Relaxed structures from a DFT study of cyclo[CCCCHCHCH] adsorbed on Ru(10-15)

They can include metastable forms and reference structures, such as a clean host or a free molecule. Learned potentials proposed many of the starting structures, and made any amorphous part.

A slab (C6H3Ru80), relaxed in rev-vdW-DF2 with the first 40 atoms held:
89
Lattice="12.5651 0 0 -1.1695 10.7792 0 0 0 25" pbc="T T F"
Ru 6.883 0.747 6
Ru 6.591 3.442 6
Ru 6.299 6.136 6
Ru 6.006 8.831 6
Ru 0.308 0.034 6.134
Ru 0.016 2.728 6.134
Ru -0.276 5.423 6.134
Ru -0.569 8.118 6.134
Ru 4.544 1.856 6.803
Ru 4.252 4.551 6.803
Ru 3.96 7.246 6.803
Ru 3.667 9.941 6.803
Ru 10.535 1.143 6.937
Ru 10.242 3.838 6.937
Ru 9.95 6.533 6.937
Ru 9.657 9.227 6.937
Ru 2.498 0.271 7.607
Ru 2.205 2.966 7.607
Ru 1.913 5.661 7.607
Ru 1.621 8.355 7.607
Ru 8.196 2.252 7.741
Ru 7.903 4.947 7.741
Ru 7.611 7.642 7.741
Ru 7.318 10.337 7.741
Ru 0.159 1.381 8.411
Ru -0.134 4.075 8.411
Ru -0.426 6.77 8.411
Ru -0.718 9.465 8.411
Ru 6.149 0.667 8.544
Ru 5.857 3.362 8.544
Ru 5.564 6.057 8.544
Ru 5.272 8.752 8.544
Ru 10.385 2.49 9.214
Ru 10.092 5.185 9.214
Ru 9.8 7.88 9.214
Ru 9.508 10.574 9.214
Ru 3.81 1.777 9.348
Ru 3.518 4.471 9.348
Ru 3.225 7.166 9.348
Ru 2.933 9.861 9.348
Ru 8.327 0.903 9.995
Ru 8.058 3.59 10.016
Ru 7.761 6.294 10.007
Ru 7.458 8.98 10.01
Ru 1.77 0.192 10.115
Ru 1.472 2.893 10.112
Ru 1.188 5.584 10.111
Ru 0.891 8.276 10.113
Ru 5.978 2.026 10.783
Ru 5.716 4.718 10.795
Ru 5.409 7.402 10.785
Ru 5.134 10.111 10.808
Ru 11.982 1.29 10.945
Ru 11.679 3.981 10.946
Ru 11.387 6.678 10.941
Ru 11.102 9.399 10.948
Ru 3.922 0.436 11.633
Ru 3.632 3.119 11.649
Ru 3.349 5.833 11.647
Ru 3.057 8.504 11.634
Ru 9.334 5.089 11.743
Ru 9.062 7.78 11.726
Ru 8.797 10.418 11.722
Ru 9.632 2.418 11.766
Ru 1.591 1.538 12.324
Ru 1.329 4.269 12.321
Ru 0.99 6.922 12.323
Ru 0.721 9.61 12.329
Ru 7.24 3.535 12.472
Ru 6.971 6.224 12.466
Ru 6.686 8.949 12.53
Ru 7.492 0.844 12.59
Ru 11.912 2.651 13.118
Ru 11.604 5.347 13.092
Ru 11.32 8.021 13.093
Ru 5.292 1.956 13.235
Ru 5.017 4.651 13.226
Ru 4.74 7.341 13.231
Ru 4.372 10.019 13.237
Ru 11.098 10.745 13.156
C 9.569 0.856 13.381
C 7.643 10.472 13.811
C 10.752 1.293 14.099
C 7.988 9.861 15.064
C 11.186 0.467 15.188
H 7.355 9.074 15.477
C 9.171 10.203 15.683
H 12.03 0.783 15.809
H 9.478 9.673 16.589

A slab (C6H3Ru80), relaxed in rev-vdW-DF2 with the first 40 atoms held:
89
Lattice="12.5651 0 0 -1.1695 10.7792 0 0 0 25" pbc="T T F"
Ru 6.883 0.747 6
Ru 6.591 3.442 6
Ru 6.299 6.136 6
Ru 6.006 8.831 6
Ru 0.308 0.034 6.134
Ru 0.016 2.728 6.134
Ru -0.276 5.423 6.134
Ru -0.569 8.118 6.134
Ru 4.544 1.856 6.803
Ru 4.252 4.551 6.803
Ru 3.96 7.246 6.803
Ru 3.667 9.941 6.803
Ru 10.535 1.143 6.937
Ru 10.242 3.838 6.937
Ru 9.95 6.533 6.937
Ru 9.657 9.227 6.937
Ru 2.498 0.271 7.607
Ru 2.205 2.966 7.607
Ru 1.913 5.661 7.607
Ru 1.621 8.355 7.607
Ru 8.196 2.252 7.741
Ru 7.903 4.947 7.741
Ru 7.611 7.642 7.741
Ru 7.318 10.337 7.741
Ru 0.159 1.381 8.411
Ru -0.134 4.075 8.411
Ru -0.426 6.77 8.411
Ru -0.718 9.465 8.411
Ru 6.149 0.667 8.544
Ru 5.857 3.362 8.544
Ru 5.564 6.057 8.544
Ru 5.272 8.752 8.544
Ru 10.385 2.49 9.214
Ru 10.092 5.185 9.214
Ru 9.8 7.88 9.214
Ru 9.508 10.574 9.214
Ru 3.81 1.777 9.348
Ru 3.518 4.471 9.348
Ru 3.225 7.166 9.348
Ru 2.933 9.861 9.348
Ru 8.35 0.895 10.017
Ru 8.053 3.6 10.007
Ru 7.75 6.285 10.01
Ru 7.45 8.988 9.995
Ru 1.765 0.199 10.112
Ru 1.48 2.889 10.111
Ru 1.184 5.581 10.113
Ru 0.893 8.276 10.115
Ru 6.008 2.023 10.796
Ru 5.701 4.708 10.785
Ru 5.427 7.416 10.808
Ru 5.102 10.11 10.783
Ru 11.972 1.287 10.946
Ru 11.68 3.984 10.941
Ru 11.395 6.704 10.949
Ru 11.105 9.375 10.945
Ru 3.925 0.424 11.649
Ru 3.642 3.139 11.648
Ru 3.35 5.81 11.634
Ru 3.045 8.521 11.633
Ru 9.627 2.394 11.743
Ru 9.354 5.085 11.726
Ru 9.09 7.723 11.721
Ru 8.755 10.502 11.765
Ru 1.621 1.574 12.322
Ru 1.282 4.228 12.324
Ru 1.014 6.915 12.329
Ru 0.714 9.624 12.324
Ru 7.532 0.84 12.473
Ru 7.263 3.529 12.466
Ru 6.979 6.255 12.531
Ru 6.615 8.929 12.59
Ru 11.899 2.653 13.091
Ru 11.614 5.327 13.093
Ru 11.034 10.737 13.118
Ru 5.309 1.956 13.226
Ru 5.032 4.646 13.231
Ru 4.665 7.325 13.237
Ru 11.39 8.05 13.156
Ru 4.415 10.041 13.236
C 8.69 8.936 13.381
C 7.936 7.771 13.814
C 9.872 9.379 14.097
C 8.284 7.166 15.069
C 10.309 8.557 15.188
H 7.652 6.379 15.484
C 9.466 7.513 15.687
H 11.151 8.877 15.808
H 9.776 6.989 16.594

A slab (C6H3Ru80), relaxed in rev-vdW-DF2 with the first 40 atoms held:
89
Lattice="12.5651 0 0 -1.1695 10.7792 0 0 0 25" pbc="T T F"
Ru 6.883 0.747 6
Ru 6.591 3.442 6
Ru 6.299 6.136 6
Ru 6.006 8.831 6
Ru 0.308 0.034 6.134
Ru 0.016 2.728 6.134
Ru -0.276 5.423 6.134
Ru -0.569 8.118 6.134
Ru 4.544 1.856 6.803
Ru 4.252 4.551 6.803
Ru 3.96 7.246 6.803
Ru 3.667 9.941 6.803
Ru 10.535 1.143 6.937
Ru 10.242 3.838 6.937
Ru 9.95 6.533 6.937
Ru 9.657 9.227 6.937
Ru 2.498 0.271 7.607
Ru 2.205 2.966 7.607
Ru 1.913 5.661 7.607
Ru 1.621 8.355 7.607
Ru 8.196 2.252 7.741
Ru 7.903 4.947 7.741
Ru 7.611 7.642 7.741
Ru 7.318 10.337 7.741
Ru 0.159 1.381 8.411
Ru -0.134 4.075 8.411
Ru -0.426 6.77 8.411
Ru -0.718 9.465 8.411
Ru 6.149 0.667 8.544
Ru 5.857 3.362 8.544
Ru 5.564 6.057 8.544
Ru 5.272 8.752 8.544
Ru 10.385 2.49 9.214
Ru 10.092 5.185 9.214
Ru 9.8 7.88 9.214
Ru 9.508 10.574 9.214
Ru 3.81 1.777 9.348
Ru 3.518 4.471 9.348
Ru 3.225 7.166 9.348
Ru 2.933 9.861 9.348
Ru 8.334 0.898 10.008
Ru 8.033 3.605 10.005
Ru 7.735 6.295 10.011
Ru 7.462 8.991 10.01
Ru 1.767 0.19 10.125
Ru 1.477 2.884 10.121
Ru 1.179 5.579 10.12
Ru 0.891 8.278 10.118
Ru 5.996 2.006 10.79
Ru 5.718 4.705 10.812
Ru 5.396 7.412 10.781
Ru 5.128 10.1 10.801
Ru 11.68 3.984 10.938
Ru 11.402 6.696 10.924
Ru 11.969 1.306 10.952
Ru 11.089 9.376 10.974
Ru 3.346 5.809 11.646
Ru 3.923 0.431 11.652
Ru 9.618 2.381 11.694
Ru 3.643 3.116 11.65
Ru 9.342 5.127 11.708
Ru 9.049 7.817 11.694
Ru 3.049 8.507 11.654
Ru 8.751 10.492 11.731
Ru 1.594 1.516 12.331
Ru 1.273 4.226 12.332
Ru 1.013 6.942 12.331
Ru 0.692 9.613 12.343
Ru 7.555 0.798 12.473
Ru 6.672 8.913 12.467
Ru 7.33 3.509 12.583
Ru 6.995 6.202 12.576
Ru 11.743 2.655 13.15
Ru 11.694 5.324 13.145
Ru 11.254 7.996 13.138
Ru 11.025 10.762 13.105
Ru 5.337 1.953 13.231
Ru 5.01 4.63 13.237
Ru 4.744 7.318 13.23
Ru 4.438 10.022 13.233
C 9.011 4.338 13.633
C 8.664 5.751 13.725
C 10.314 3.871 14.121
C 9.538 6.657 14.481
H 9.136 7.624 14.802
C 10.984 4.709 15.108
C 10.638 6.097 15.204
H 11.742 4.31 15.784
H 11.159 6.714 15.941

A slab (C6H3Ru80), relaxed in rev-vdW-DF2 with the first 40 atoms held:
89
Lattice="12.5651 0 0 -1.1695 10.7792 0 0 0 25" pbc="T T F"
Ru 6.883 0.747 6
Ru 6.591 3.442 6
Ru 6.299 6.136 6
Ru 6.006 8.831 6
Ru 0.308 0.034 6.134
Ru 0.016 2.728 6.134
Ru -0.276 5.423 6.134
Ru -0.569 8.118 6.134
Ru 4.544 1.856 6.803
Ru 4.252 4.551 6.803
Ru 3.96 7.246 6.803
Ru 3.667 9.941 6.803
Ru 10.535 1.143 6.937
Ru 10.242 3.838 6.937
Ru 9.95 6.533 6.937
Ru 9.657 9.227 6.937
Ru 2.498 0.271 7.607
Ru 2.205 2.966 7.607
Ru 1.913 5.661 7.607
Ru 1.621 8.355 7.607
Ru 8.196 2.252 7.741
Ru 7.903 4.947 7.741
Ru 7.611 7.642 7.741
Ru 7.318 10.337 7.741
Ru 0.159 1.381 8.411
Ru -0.134 4.075 8.411
Ru -0.426 6.77 8.411
Ru -0.718 9.465 8.411
Ru 6.149 0.667 8.544
Ru 5.857 3.362 8.544
Ru 5.564 6.057 8.544
Ru 5.272 8.752 8.544
Ru 10.385 2.49 9.214
Ru 10.092 5.185 9.214
Ru 9.8 7.88 9.214
Ru 9.508 10.574 9.214
Ru 3.81 1.777 9.348
Ru 3.518 4.471 9.348
Ru 3.225 7.166 9.348
Ru 2.933 9.861 9.348
Ru 8.347 0.905 10.007
Ru 8.062 3.602 10.004
Ru 7.756 6.296 10.018
Ru 7.475 8.99 10.003
Ru 1.77 0.191 10.117
Ru 1.482 2.875 10.113
Ru 1.166 5.58 10.102
Ru 0.894 8.287 10.113
Ru 6.005 2.018 10.792
Ru 5.692 4.7 10.814
Ru 5.396 7.411 10.811
Ru 5.13 10.098 10.793
Ru 11.966 1.299 10.923
Ru 11.672 4.001 10.945
Ru 11.384 6.679 10.941
Ru 11.089 9.383 10.922
Ru 3.641 3.103 11.636
Ru 3.352 5.818 11.594
Ru 3.053 8.528 11.636
Ru 3.929 0.426 11.654
Ru 9.623 2.405 11.744
Ru 9.312 5.103 11.75
Ru 9.031 7.798 11.746
Ru 8.749 10.491 11.746
Ru 1.567 1.534 12.324
Ru 0.687 9.616 12.324
Ru 1.291 4.129 12.373
Ru 0.977 7.023 12.374
Ru 7.546 0.821 12.472
Ru 7.295 3.504 12.466
Ru 6.946 6.21 12.483
Ru 6.708 8.92 12.463
Ru 11.866 2.614 13.081
Ru 11.666 5.357 13.107
Ru 11.267 8.073 13.079
Ru 11.006 10.738 13.069
Ru 5.326 1.954 13.224
Ru 4.453 10.014 13.223
Ru 5.012 4.618 13.281
Ru 4.714 7.346 13.281
C 2.272 5.7 13.506
C 0.972 5.552 14.152
C 3.51 5.837 14.246
C 0.991 5.551 15.578
C 3.427 5.824 15.655
H 0.052 5.444 16.128
C 2.18 5.682 16.29
H 4.331 5.925 16.261
H 2.143 5.674 17.381

A slab (C6H3Ru80), relaxed in rev-vdW-DF2 with the first 40 atoms held:
89
Lattice="12.5651 0 0 -1.1695 10.7792 0 0 0 25" pbc="T T F"
Ru 6.883 0.747 6
Ru 6.591 3.442 6
Ru 6.299 6.136 6
Ru 6.006 8.831 6
Ru 0.308 0.034 6.134
Ru 0.016 2.728 6.134
Ru -0.276 5.423 6.134
Ru -0.569 8.118 6.134
Ru 4.544 1.856 6.803
Ru 4.252 4.551 6.803
Ru 3.96 7.246 6.803
Ru 3.667 9.941 6.803
Ru 10.535 1.143 6.937
Ru 10.242 3.838 6.937
Ru 9.95 6.533 6.937
Ru 9.657 9.227 6.937
Ru 2.498 0.271 7.607
Ru 2.205 2.966 7.607
Ru 1.913 5.661 7.607
Ru 1.621 8.355 7.607
Ru 8.196 2.252 7.741
Ru 7.903 4.947 7.741
Ru 7.611 7.642 7.741
Ru 7.318 10.337 7.741
Ru 0.159 1.381 8.411
Ru -0.134 4.075 8.411
Ru -0.426 6.77 8.411
Ru -0.718 9.465 8.411
Ru 6.149 0.667 8.544
Ru 5.857 3.362 8.544
Ru 5.564 6.057 8.544
Ru 5.272 8.752 8.544
Ru 10.385 2.49 9.214
Ru 10.092 5.185 9.214
Ru 9.8 7.88 9.214
Ru 9.508 10.574 9.214
Ru 3.81 1.777 9.348
Ru 3.518 4.471 9.348
Ru 3.225 7.166 9.348
Ru 2.933 9.861 9.348
Ru 8.352 0.906 10.003
Ru 8.055 3.599 10.008
Ru 7.769 6.297 10.004
Ru 7.463 8.991 10.018
Ru 1.771 0.203 10.112
Ru 1.478 2.885 10.117
Ru 1.19 5.57 10.113
Ru 0.874 8.275 10.102
Ru 6.007 2.014 10.793
Ru 5.713 4.713 10.792
Ru 5.399 7.395 10.814
Ru 5.103 10.105 10.811
Ru 11.966 1.299 10.922
Ru 11.673 3.993 10.923
Ru 11.379 6.696 10.945
Ru 11.091 9.374 10.941
Ru 3.929 0.444 11.636
Ru 3.349 5.798 11.636
Ru 3.06 8.513 11.594
Ru 9.626 2.406 11.746
Ru 3.636 3.121 11.654
Ru 9.33 5.1 11.744
Ru 9.019 7.798 11.749
Ru 8.738 10.493 11.746
Ru 1.565 1.532 12.324
Ru 1.275 4.229 12.324
Ru 0.998 6.823 12.374
Ru 0.684 9.717 12.374
Ru 7.584 0.835 12.463
Ru 7.253 3.516 12.473
Ru 7.003 6.198 12.466
Ru 6.654 8.904 12.483
Ru 11.883 2.654 13.069
Ru 11.574 5.309 13.081
Ru 11.373 8.052 13.106
Ru 10.974 10.768 13.079
Ru 5.329 1.929 13.223
Ru 5.033 4.649 13.224
Ru 4.719 7.314 13.281
Ru 4.422 10.041 13.281
C 1.98 8.391 13.504
C 0.677 8.257 14.149
C 3.217 8.528 14.246
C 0.693 8.274 15.575
C 3.13 8.537 15.655
H -0.248 8.178 16.124
C 1.88 8.412 16.288
H 4.033 8.639 16.262
H 1.839 8.424 17.38
